Relaxed surfaces of ZrSeBr (Pmmn)

Miller indices refer to the conventional cell with roughly a = 3.8 Å, b = 5.3 Å, c = 8.5 Å. A slab's termination, or an adsorbate's site, needn't be the most stable one. Unless it was free, the lattice is the bulk crystal's, which may come from another functional.

A (001) slab (2 Br, 2 Se and 2 Zr atoms), relaxed in r2SCAN:
6
Lattice="3.7191 0 0 0 5.2833 0 0 0 20.6454" pbc="T T F"
Br 2.789 1.321 7.472
Se 0.93 3.962 9.193
Zr 0.93 1.321 9.479
Zr 2.789 3.962 11.166
Se 2.789 1.321 11.453
Br 0.93 3.962 13.173

A (001) slab with H added as an adsorbate (4 Br, 1 H, 4 Se and 4 Zr atoms), relaxed in r2SCAN with the first 6 atoms held:
13
Lattice="3.7191 5.2833 0 -3.7191 5.2833 0 0 0 20.6454" pbc="T T F"
Br -0.93 1.321 6.222
Br -0.93 6.604 6.222
Se -2.789 3.962 7.943
Se 0.93 3.962 7.943
Zr 0.93 1.321 8.229
Zr 0.93 6.604 8.229
H -2.79 5.358 9.854
Zr -1.093 4.285 9.984
Zr 2.953 4.285 9.984
Se -1.007 1.622 10.218
Se -0.853 6.906 10.218
Br 0.929 4.161 11.867
Br -2.789 4.156 12.141

A (001) slab (4 Br, 4 Se and 4 Zr atoms), relaxed in r2SCAN with the first 6 atoms held:
12
Lattice="3.7191 5.2833 0 -3.7191 5.2833 0 0 0 20.6454" pbc="T T F"
Br -0.93 1.321 6.222
Br -0.93 6.604 6.222
Se -2.789 3.962 7.943
Se 0.93 3.962 7.943
Zr 0.93 1.321 8.229
Zr 0.93 6.604 8.229
Zr -0.93 3.965 9.905
Zr 2.79 3.964 9.906
Se -0.929 1.323 10.191
Se -0.932 6.606 10.191
Br 0.929 3.966 11.916
Br 0.93 9.242 11.919

A (001) slab with Cl added as an adsorbate (4 Br, 1 Cl, 4 Se and 4 Zr atoms), relaxed in r2SCAN with the first 6 atoms held:
13
Lattice="3.7191 5.2833 0 -3.7191 5.2833 0 0 0 20.6454" pbc="T T F"
Br -0.93 1.321 6.222
Br -0.93 6.604 6.222
Se -2.789 3.962 7.943
Se 0.93 3.962 7.943
Zr 0.93 1.321 8.229
Zr 0.93 6.604 8.229
Zr -0.929 3.99 9.921
Zr -0.928 9.221 9.92
Se -0.93 1.322 10.182
Se -0.93 6.606 10.215
Br -2.79 3.965 11.835
Br 0.931 3.965 11.834
Cl -0.928 6.605 12.968

A (001) slab with Cl added as an adsorbate (4 Br, 1 Cl, 4 Se and 4 Zr atoms), relaxed in r2SCAN with the first 6 atoms held:
13
Lattice="3.7191 5.2833 0 -3.7191 5.2833 0 0 0 20.6454" pbc="T T F"
Br -0.93 1.321 6.222
Br -0.93 6.604 6.222
Se -2.789 3.962 7.943
Se 0.93 3.962 7.943
Zr 0.93 1.321 8.229
Zr 0.93 6.604 8.229
Zr 2.789 3.979 9.725
Se -0.93 6.655 10.149
Se 2.789 6.602 10.244
Br 1.1 4.193 12.261
Br 0.76 9.477 12.261
Zr -0.93 2.714 12.373
Cl -0.93 1.545 14.388

A (001) slab with N added as an adsorbate (4 Br, 1 N, 4 Se and 4 Zr atoms), relaxed in r2SCAN with the first 6 atoms held:
13
Lattice="3.7191 5.2833 0 -3.7191 5.2833 0 0 0 20.6454" pbc="T T F"
Br -0.93 1.321 6.222
Br -0.93 6.604 6.222
Se -2.789 3.962 7.943
Se 0.93 3.962 7.943
Zr 0.93 1.321 8.229
Zr 0.93 6.604 8.229
N -2.79 5.426 10.013
Zr -1.132 4.315 10.097
Zr 2.99 4.315 10.096
Se -1.12 1.692 10.157
Se -0.741 6.975 10.157
Br 0.929 4.238 11.924
Br 0.929 8.965 12.304

A (001) slab (2 Br, 2 Se and 2 Zr atoms), relaxed in RPBE:
6
Lattice="3.7191 0 0 0 5.2833 0 0 0 20.6417" pbc="T T F"
Br 2.789 1.321 7.42
Se 0.93 3.962 9.159
Zr 0.93 1.321 9.47
Zr 2.789 3.962 11.171
Se 2.789 1.321 11.483
Br 0.93 3.962 13.222

A (001) slab with C added as an adsorbate (4 Br, 1 C, 4 Se and 4 Zr atoms), relaxed in RPBE with the first 6 atoms held:
13
Lattice="3.7191 5.2833 0 -3.7191 5.2833 0 0 0 20.6417" pbc="T T F"
Br -0.93 1.321 6.17
Br -0.93 6.604 6.17
Se -2.789 3.962 7.909
Se 0.93 3.962 7.909
Zr 0.93 1.321 8.22
Zr 0.93 6.604 8.22
C 0.93 8.242 9.62
Zr -0.936 3.807 10.081
Zr -0.924 9.091 10.081
Se -1.052 6.399 10.281
Se 2.911 6.399 10.281
Br 0.93 3.767 12.106
Br 0.93 9.187 12.337

A (001) slab (4 Br, 4 Se and 4 Zr atoms), relaxed in RPBE with the first 6 atoms held:
12
Lattice="3.7191 5.2833 0 -3.7191 5.2833 0 0 0 20.6417" pbc="T T F"
Br -0.93 1.321 6.17
Br -0.93 6.604 6.17
Se -2.789 3.962 7.909
Se 0.93 3.962 7.909
Zr 0.93 1.321 8.22
Zr 0.93 6.604 8.22
Zr -0.929 3.963 9.919
Zr 2.788 3.963 9.919
Se -0.93 1.322 10.228
Se -0.929 6.605 10.228
Br -2.789 3.968 11.969
Br 0.93 3.968 11.97

A (001) slab (4 Br, 4 Se and 4 Zr atoms), relaxed in r2SCAN:
12
Lattice="3.7191 0 0 0 5.2833 0 0 0 28.4091" pbc="T T F"
Br 2.789 1.321 7.307
Se 0.93 3.962 9.024
Zr 0.93 1.321 9.316
Zr 2.789 3.962 10.999
Se 2.789 1.321 11.291
Br 0.93 3.962 13.006
Br 2.789 1.321 15.403
Se 0.93 3.962 17.118
Zr 0.93 1.321 17.41
Zr 2.789 3.962 19.094
Se 2.789 1.321 19.386
Br 0.93 3.962 21.102

A (001) slab with H added as an adsorbate (8 Br, 1 H, 8 Se and 8 Zr atoms), relaxed in r2SCAN with the first 12 atoms held:
25
Lattice="3.7191 5.2833 0 -3.7191 5.2833 0 0 0 28.4091" pbc="T T F"
Br -0.93 1.321 6.057
Br -0.93 6.604 6.057
Se -2.789 3.962 7.774
Se 0.93 3.962 7.774
Zr 0.93 1.321 8.066
Zr 0.93 6.604 8.066
Zr -0.93 3.962 9.749
Zr 2.789 3.962 9.749
Se -0.93 1.321 10.041
Se -0.93 6.604 10.041
Br -2.789 3.962 11.756
Br 0.93 3.962 11.756
Br -0.9 1.349 14.191
Br -0.959 6.632 14.191
Se 0.93 3.999 15.637
Zr 0.93 6.525 16.139
Se 0.93 9.237 16.062
Zr 0.93 1.468 16.263
H 0.93 2.781 17.756
Zr -0.737 3.802 17.902
Zr 2.597 3.802 17.902
Se -0.851 6.445 18.168
Se 2.711 6.445 18.168
Br 0.93 9.15 19.778
Br 0.93 3.925 20.083

A (001) slab with Cl added as an adsorbate (8 Br, 1 Cl, 8 Se and 8 Zr atoms), relaxed in r2SCAN with the first 12 atoms held:
25
Lattice="3.7191 5.2833 0 -3.7191 5.2833 0 0 0 28.4091" pbc="T T F"
Br -0.93 1.321 6.057
Br -0.93 6.604 6.057
Se -2.789 3.962 7.774
Se 0.93 3.962 7.774
Zr 0.93 1.321 8.066
Zr 0.93 6.604 8.066
Zr -0.93 3.962 9.749
Zr 2.789 3.962 9.749
Se -0.93 1.321 10.041
Se -0.93 6.604 10.041
Br -2.789 3.962 11.756
Br 0.93 3.962 11.756
Br -0.931 6.671 14.042
Br 2.783 6.474 14.385
Zr -2.542 6.67 16.187
Zr 0.605 6.74 16.211
Se -2.453 3.97 16.563
Se 0.775 3.977 16.657
Se 2.787 6.52 17.844
Zr -0.785 9.121 18.176
Se -1.008 6.501 18.42
Zr -0.705 3.598 19.068
Br 1.282 4.761 20.272
Br 0.796 9.349 20.381
Cl -0.339 2.1 20.908

A (001) slab with Cl added as an adsorbate (8 Br, 1 Cl, 8 Se and 8 Zr atoms), relaxed in r2SCAN with the first 12 atoms held:
25
Lattice="3.7191 5.2833 0 -3.7191 5.2833 0 0 0 28.4091" pbc="T T F"
Br -0.93 1.321 6.057
Br -0.93 6.604 6.057
Se -2.789 3.962 7.774
Se 0.93 3.962 7.774
Zr 0.93 1.321 8.066
Zr 0.93 6.604 8.066
Zr -0.93 3.962 9.749
Zr 2.789 3.962 9.749
Se -0.93 1.321 10.041
Se -0.93 6.604 10.041
Br -2.789 3.962 11.756
Br 0.93 3.962 11.756
Br -0.943 6.604 14.123
Br 2.774 6.604 14.179
Se 0.923 3.962 15.878
Se 0.923 9.246 15.878
Zr -2.76 6.604 16.171
Zr 0.863 6.604 16.174
Zr -0.935 4.004 17.856
Zr -0.935 9.204 17.856
Se 2.774 6.604 18.089
Se -0.95 6.604 18.196
Br 0.92 3.968 19.772
Br 0.92 9.24 19.772
Cl -0.958 6.604 20.916

A (001) slab (8 Br, 8 Se and 8 Zr atoms), relaxed in r2SCAN with the first 12 atoms held:
24
Lattice="3.7191 5.2833 0 -3.7191 5.2833 0 0 0 28.4091" pbc="T T F"
Br -0.93 1.321 6.057
Br -0.93 6.604 6.057
Se -2.789 3.962 7.774
Se 0.93 3.962 7.774
Zr 0.93 1.321 8.066
Zr 0.93 6.604 8.066
Zr -0.93 3.962 9.749
Zr 2.789 3.962 9.749
Se -0.93 1.321 10.041
Se -0.93 6.604 10.041
Br -2.789 3.962 11.756
Br 0.93 3.962 11.756
Br -0.924 1.336 14.192
Br -0.924 6.628 14.177
Se -2.723 3.981 15.904
Se 0.991 3.979 15.913
Zr 0.92 1.327 16.188
Zr 0.898 6.629 16.201
Zr -0.854 4.003 17.875
Zr -0.847 9.245 17.873
Se -0.93 1.339 18.148
Se -0.94 6.623 18.175
Br -2.743 3.97 19.886
Br 0.978 3.982 19.882

A (001) slab with S added as an adsorbate (4 Br, 1 S, 4 Se and 4 Zr atoms), relaxed in r2SCAN with the first 6 atoms held:
13
Lattice="3.7191 5.2833 0 -3.7191 5.2833 0 0 0 20.6454" pbc="T T F"
Br -0.93 1.321 6.222
Br -0.93 6.604 6.222
Se -2.789 3.962 7.943
Se 0.93 3.962 7.943
Zr 0.93 1.321 8.229
Zr 0.93 6.604 8.229
Zr 2.825 4.07 9.873
Se -0.904 1.299 10.1
Se -0.96 6.655 10.176
Zr -0.719 3.947 10.388
Br -2.915 4.165 11.953
S -0.25 2.295 12.107
Br 1.16 4.852 12.112

A (001) slab with S added as an adsorbate (4 Br, 1 S, 4 Se and 4 Zr atoms), relaxed in r2SCAN with the first 6 atoms held:
13
Lattice="3.7191 5.2833 0 -3.7191 5.2833 0 0 0 20.6454" pbc="T T F"
Br -0.93 1.321 6.222
Br -0.93 6.604 6.222
Se -2.789 3.962 7.943
Se 0.93 3.962 7.943
Zr 0.93 1.321 8.229
Zr 0.93 6.604 8.229
Zr 2.789 4.01 9.772
Se -0.93 1.334 10.147
Se -0.93 6.634 10.163
Br 1.15 3.708 12.218
Br 0.709 8.992 12.218
Zr -0.93 5.174 12.39
S -0.93 6.299 14.273

A (001) slab with H added as an adsorbate (4 Br, 1 H, 4 Se and 4 Zr atoms), relaxed in RPBE with the first 6 atoms held:
13
Lattice="3.7191 5.2833 0 -3.7191 5.2833 0 0 0 20.6417" pbc="T T F"
Br -0.93 1.321 6.17
Br -0.93 6.604 6.17
Se -2.789 3.962 7.909
Se 0.93 3.962 7.909
Zr 0.93 1.321 8.22
Zr 0.93 6.604 8.22
H -2.789 5.344 9.868
Zr -1.091 4.259 9.993
Zr 2.95 4.259 9.993
Se -1.006 1.602 10.249
Se -0.854 6.885 10.249
Br 0.931 4.158 11.924
Br -2.79 4.15 12.191

A (001) slab with OH added as an adsorbate (4 Br, 1 H, 1 O, 4 Se and 4 Zr atoms), relaxed in RPBE with the first 6 atoms held:
14
Lattice="3.7191 5.2833 0 -3.7191 5.2833 0 0 0 20.6417" pbc="T T F"
Br -0.93 1.321 6.17
Br -0.93 6.604 6.17
Se -2.789 3.962 7.909
Se 0.93 3.962 7.909
Zr 0.93 1.321 8.22
Zr 0.93 6.604 8.22
Zr -0.962 4.223 9.976
Zr 2.839 4.225 10.019
O -2.781 5.395 10.158
Se -0.696 6.946 10.242
Se -1.169 1.666 10.258
H -2.778 5.844 11.031
Br 0.905 4.109 11.974
Br 0.839 9.111 12.464

A (001) slab with OH added as an adsorbate (4 Br, 1 H, 1 O, 4 Se and 4 Zr atoms), relaxed in RPBE with the first 6 atoms held:
14
Lattice="3.7191 5.2833 0 -3.7191 5.2833 0 0 0 20.6417" pbc="T T F"
Br -0.93 1.321 6.17
Br -0.93 6.604 6.17
Se -2.789 3.962 7.909
Se 0.93 3.962 7.909
Zr 0.93 1.321 8.22
Zr 0.93 6.604 8.22
Zr -0.961 3.95 9.708
Se -0.849 1.267 10.218
Se -0.978 6.646 10.229
Zr 0.887 6.793 12.073
Br -1.725 3.928 12.412
O 1.403 5.134 12.822
H 1.908 4.375 13.177
Br -0.747 7.564 13.971

A (001) slab with O added as an adsorbate (4 Br, 1 O, 4 Se and 4 Zr atoms), relaxed in RPBE with the first 6 atoms held:
13
Lattice="3.7191 5.2833 0 -3.7191 5.2833 0 0 0 20.6417" pbc="T T F"
Br -0.93 1.321 6.17
Br -0.93 6.604 6.17
Se -2.789 3.962 7.909
Se 0.93 3.962 7.909
Zr 0.93 1.321 8.22
Zr 0.93 6.604 8.22
Zr -1.103 4.304 10.066
Zr 2.962 4.304 10.066
O -2.789 5.439 10.092
Se -1.126 1.697 10.2
Se -0.733 6.98 10.2
Br 0.93 4.204 11.95
Br 0.93 9.037 12.356

A (001) slab with N added as an adsorbate (4 Br, 1 N, 4 Se and 4 Zr atoms), relaxed in RPBE with the first 6 atoms held:
13
Lattice="3.7191 5.2833 0 -3.7191 5.2833 0 0 0 20.6417" pbc="T T F"
Br -0.93 1.321 6.17
Br -0.93 6.604 6.17
Se -2.789 3.962 7.909
Se 0.93 3.962 7.909
Zr 0.93 1.321 8.22
Zr 0.93 6.604 8.22
N 0.931 2.516 9.968
Zr -0.757 3.628 10.082
Zr -1.101 8.912 10.081
Se -0.734 6.246 10.209
Se 2.594 6.246 10.209
Br 0.93 8.978 11.981
Br 0.93 4.189 12.355

A (001) slab with CO added as an adsorbate (4 Br, 1 C, 1 O, 4 Se and 4 Zr atoms), relaxed in RPBE with the first 6 atoms held:
14
Lattice="3.7191 5.2833 0 -3.7191 5.2833 0 0 0 20.6417" pbc="T T F"
Br -0.93 1.321 6.17
Br -0.93 6.604 6.17
Se -2.789 3.962 7.909
Se 0.93 3.962 7.909
Zr 0.93 1.321 8.22
Zr 0.93 6.604 8.22
Zr -0.93 3.963 9.918
Zr 2.789 3.963 9.918
Se -0.93 1.321 10.227
Se -0.93 6.604 10.227
Br -2.789 3.962 11.969
Br 0.93 3.962 11.969
O -0.93 7.183 15.301
C -0.93 6.08 15.591
